Relaxed structures: Au2In

In Au2In, one Au atom in 18 was replaced by Ni, Cu or Pd. All runs used one cell of 27 atoms, in which the atoms and the lattice relaxed.

Au2In (I4/mmm), relaxed in r2SCAN (our DFT code):
{"group": "I4/mmm", "cell": {"a": 3.723, "c": 8.417}, "sites": [["Au", "4e", 0, 0, 0.333], ["In", "2a", 0, 0, 0]]}

Au2In (I4/mmm), relaxed in PBEsol (our DFT code):
{"group": "I4/mmm", "cell": {"a": 3.659, "c": 8.42}, "sites": [["Au", "4e", 0, 0, 0.3324], ["In", "2a", 0, 0, 0]]}

Au2In (I4/mmm), relaxed in optPBE-vdW (VASP):
{"group": "I4/mmm", "cell": {"a": 3.789, "c": 8.556}, "sites": [["Au", "4e", 0, 0, 0.3331], ["In", "2a", 0, 0, 0]]}

Au2In (I4/mmm), relaxed in r2SCAN+rVV10 (our DFT code):
{"group": "I4/mmm", "cell": {"a": 3.683, "c": 8.407}, "sites": [["Au", "4e", 0, 0, 0.333], ["In", "2a", 0, 0, 0]]}

Au2In (I4/mmm), relaxed in HSE06 (our DFT code):
{"group": "I4/mmm", "cell": {"a": 3.701, "c": 8.495}, "sites": [["Au", "4e", 0, 0, 0.3328], ["In", "2a", 0, 0, 0]]}

Ni substituting for Au in Au2In (I4/mmm), 1 in 18, relaxed in r2SCAN (our DFT code):
{"group": "I4mm", "cell": {"a": 11.071, "c": 8.41}, "sites": [["Au", "2a", 0, 0, 0.6722], ["Au", "8c", 0.1588, 0.1588, 0.1644], ["Au", "8c", 0.1712, 0.1712, 0.5], ["Au", "8d", 0, 0.3318, 0.0001], ["Au", "8d", 0, 0.3346, 0.666], ["In", "2a", 0, 0, 0.3346], ["In", "8c", 0.1607, 0.1607, 0.8337], ["In", "8d", 0, 0.333, 0.3337], ["Ni", "2a", 0, 0, 0.0016]]}

Ni substituting for Au in Au2In (I4/mmm), 1 in 18, relaxed in PBEsol (our DFT code):
{"group": "I4mm", "cell": {"a": 10.894, "c": 8.414}, "sites": [["Au", "2a", 0, 0, 0.6683], ["Au", "8c", 0.1606, 0.1606, 0.1646], ["Au", "8c", 0.1703, 0.1703, 0.5015], ["Au", "8d", 0, 0.3314, 0.0004], ["Au", "8d", 0, 0.335, 0.6651], ["In", "2a", 0, 0, 0.3317], ["In", "8c", 0.1608, 0.1608, 0.8345], ["In", "8d", 0, 0.3329, 0.3337], ["Ni", "2a", 0, 0, 0.0008]]}

Ni substituting for Au in Au2In (I4/mmm), 1 in 18, relaxed in optPBE-vdW (VASP):
{"group": "I4mm", "cell": {"a": 11.271, "c": 8.553}, "sites": [["Au", "2a", 0, 0, 0.6732], ["Au", "8c", 0.1574, 0.1574, 0.164], ["Au", "8c", 0.1723, 0.1723, 0.4999], ["Au", "8d", 0, 0.3319, 0], ["Au", "8d", 0, 0.3348, 0.6662], ["In", "2a", 0, 0, 0.3377], ["In", "8c", 0.161, 0.161, 0.833], ["In", "8d", 0, 0.3327, 0.3338], ["Ni", "2a", 0, 0, 0.0009]]}

Ni substituting for Au in Au2In (I4/mmm), 1 in 18, relaxed in r2SCAN+rVV10 (our DFT code):
{"group": "I4mm", "cell": {"a": 10.959, "c": 8.4}, "sites": [["Au", "2a", 0, 0, 0.6707], ["Au", "8c", 0.1598, 0.1598, 0.1647], ["Au", "8c", 0.1706, 0.1706, 0.5004], ["Au", "8d", 0, 0.3318, 0.0001], ["Au", "8d", 0, 0.3346, 0.6659], ["In", "2a", 0, 0, 0.3332], ["In", "8c", 0.1608, 0.1608, 0.8342], ["In", "8d", 0, 0.333, 0.3337], ["Ni", "2a", 0, 0, 0.0011]]}

Ni substituting for Au in Au2In (I4/mmm), 1 in 18, relaxed in HSE06 (our DFT code):
{"group": "I4mm", "cell": {"a": 10.993, "c": 8.494}, "sites": [["Au", "2a", 0, 0, 0.6655], ["Au", "8c", 0.1621, 0.1621, 0.1653], ["Au", "8c", 0.1698, 0.1698, 0.5013], ["Au", "8d", 0, 0.3319, 0.0004], ["Au", "8d", 0, 0.3345, 0.6658], ["In", "2a", 0, 0, 0.3271], ["In", "8c", 0.1596, 0.1596, 0.8355], ["In", "8d", 0, 0.3328, 0.3338], ["Ni", "2a", 0, 0, 0.9987]]}

Cu substituting for Au in Au2In (I4/mmm), 1 in 18, relaxed in r2SCAN (our DFT code):
{"group": "I4mm", "cell": {"a": 11.129, "c": 8.397}, "sites": [["Au", "2a", 0, 0, 0.024], ["Au", "8c", 0.1563, 0.1563, 0.4956], ["Au", "8c", 0.1697, 0.1697, 0.8324], ["Au", "8d", 0, 0.3311, 0.3321], ["Au", "8d", 0, 0.335, 0.9977], ["Cu", "2a", 0, 0, 0.3432], ["In", "2a", 0, 0, 0.6819], ["In", "8c", 0.1665, 0.1665, 0.1644], ["In", "8d", 0, 0.3335, 0.6656]]}

Cu substituting for Au in Au2In (I4/mmm), 1 in 18, relaxed in PBEsol (our DFT code):
{"group": "I4mm", "cell": {"a": 10.932, "c": 8.407}, "sites": [["Au", "2a", 0, 0, 0.6835], ["Au", "8c", 0.158, 0.158, 0.1627], ["Au", "8c", 0.1693, 0.1693, 0.5009], ["Au", "8d", 0, 0.3313, 0.9995], ["Au", "8d", 0, 0.335, 0.6639], ["Cu", "2a", 0, 0, 0.0062], ["In", "2a", 0, 0, 0.3441], ["In", "8c", 0.166, 0.166, 0.8321], ["In", "8d", 0, 0.3333, 0.3324]]}

Cu substituting for Au in Au2In (I4/mmm), 1 in 18, relaxed in optPBE-vdW (VASP):
{"group": "I4mm", "cell": {"a": 11.334, "c": 8.533}, "sites": [["Au", "2a", 0, 0, 0.6929], ["Au", "8c", 0.1557, 0.1557, 0.1619], ["Au", "8c", 0.1703, 0.1703, 0.4984], ["Au", "8d", 0, 0.331, 0.9988], ["Au", "8d", 0, 0.3348, 0.6645], ["Cu", "2a", 0, 0, 0.0107], ["In", "2a", 0, 0, 0.3516], ["In", "8c", 0.167, 0.167, 0.8303], ["In", "8d", 0, 0.3338, 0.3322]]}

Cu substituting for Au in Au2In (I4/mmm), 1 in 18, relaxed in r2SCAN+rVV10 (our DFT code):
{"group": "I4mm", "cell": {"a": 11.007, "c": 8.389}, "sites": [["Au", "2a", 0, 0, 0.6878], ["Au", "8c", 0.1573, 0.1573, 0.1627], ["Au", "8c", 0.1694, 0.1694, 0.4998], ["Au", "8d", 0, 0.3313, 0.9988], ["Au", "8d", 0, 0.3349, 0.6643], ["Cu", "2a", 0, 0, 0.0081], ["In", "2a", 0, 0, 0.3465], ["In", "8c", 0.1664, 0.1664, 0.8316], ["In", "8d", 0, 0.3334, 0.3322]]}

Cu substituting for Au in Au2In (I4/mmm), 1 in 18, relaxed in HSE06 (our DFT code):
{"group": "I4mm", "cell": {"a": 11.054, "c": 8.489}, "sites": [["Au", "2a", 0, 0, 0.0165], ["Au", "8c", 0.1591, 0.1591, 0.4971], ["Au", "8c", 0.1688, 0.1688, 0.8344], ["Au", "8d", 0, 0.3306, 0.3321], ["Au", "8d", 0, 0.3357, 0.9972], ["Cu", "2a", 0, 0, 0.3389], ["In", "2a", 0, 0, 0.6758], ["In", "8c", 0.1661, 0.1661, 0.1656], ["In", "8d", 0, 0.3333, 0.6658]]}

Pd substituting for Au in Au2In (I4/mmm), 1 in 18, relaxed in r2SCAN (our DFT code):
{"group": "I4mm", "cell": {"a": 11.085, "c": 8.445}, "sites": [["Au", "2a", 0, 0, 0.6589], ["Au", "8c", 0.1659, 0.1659, 0.169], ["Au", "8c", 0.1695, 0.1695, 0.5017], ["Au", "8d", 0, 0.33, 0.9995], ["Au", "8d", 0, 0.3357, 0.6654], ["In", "2a", 0, 0, 0.3267], ["In", "8c", 0.161, 0.161, 0.8345], ["In", "8d", 0, 0.3333, 0.334], ["Pd", "2a", 0, 0, 0.9981]]}

Pd substituting for Au in Au2In (I4/mmm), 1 in 18, relaxed in PBEsol (our DFT code):
{"group": "I4mm", "cell": {"a": 10.905, "c": 8.445}, "sites": [["Au", "2a", 0, 0, 0.9924], ["Au", "8c", 0.1666, 0.1666, 0.501], ["Au", "8c", 0.1685, 0.1685, 0.835], ["Au", "8d", 0, 0.3308, 0.3341], ["Au", "8d", 0, 0.3347, 0.9984], ["In", "2a", 0, 0, 0.6598], ["In", "8c", 0.1618, 0.1618, 0.168], ["In", "8d", 0, 0.3335, 0.6673], ["Pd", "2a", 0, 0, 0.3327]]}

Pd substituting for Au in Au2In (I4/mmm), 1 in 18, relaxed in optPBE-vdW (VASP):
{"group": "I4mm", "cell": {"a": 11.283, "c": 8.586}, "sites": [["Au", "2a", 0, 0, 0.6578], ["Au", "8c", 0.1655, 0.1655, 0.1688], ["Au", "8c", 0.17, 0.17, 0.5018], ["Au", "8d", 0, 0.3305, 0.9997], ["Au", "8d", 0, 0.3355, 0.6658], ["In", "2a", 0, 0, 0.3261], ["In", "8c", 0.1608, 0.1608, 0.8345], ["In", "8d", 0, 0.3329, 0.3342], ["Pd", "2a", 0, 0, 0.997]]}

Pd substituting for Au in Au2In (I4/mmm), 1 in 18, relaxed in r2SCAN+rVV10 (our DFT code):
{"group": "I4mm", "cell": {"a": 10.975, "c": 8.433}, "sites": [["Au", "2a", 0, 0, 0.6595], ["Au", "8c", 0.1661, 0.1661, 0.169], ["Au", "8c", 0.1691, 0.1691, 0.5017], ["Au", "8d", 0, 0.33, 0.9995], ["Au", "8d", 0, 0.3357, 0.6652], ["In", "2a", 0, 0, 0.3272], ["In", "8c", 0.1614, 0.1614, 0.8345], ["In", "8d", 0, 0.3334, 0.3339], ["Pd", "2a", 0, 0, 0.9986]]}

Pd substituting for Au in Au2In (I4/mmm), 1 in 18, relaxed in HSE06 (our DFT code):
{"group": "I4mm", "cell": {"a": 11.012, "c": 8.53}, "sites": [["Au", "2a", 0, 0, 0.6588], ["Au", "8c", 0.1669, 0.1669, 0.1684], ["Au", "8c", 0.1684, 0.1684, 0.5014], ["Au", "8d", 0, 0.3304, 0.0002], ["Au", "8d", 0, 0.3348, 0.6653], ["In", "2a", 0, 0, 0.3255], ["In", "8c", 0.1614, 0.1614, 0.835], ["In", "8d", 0, 0.3336, 0.3339], ["Pd", "2a", 0, 0, 0.9986]]}
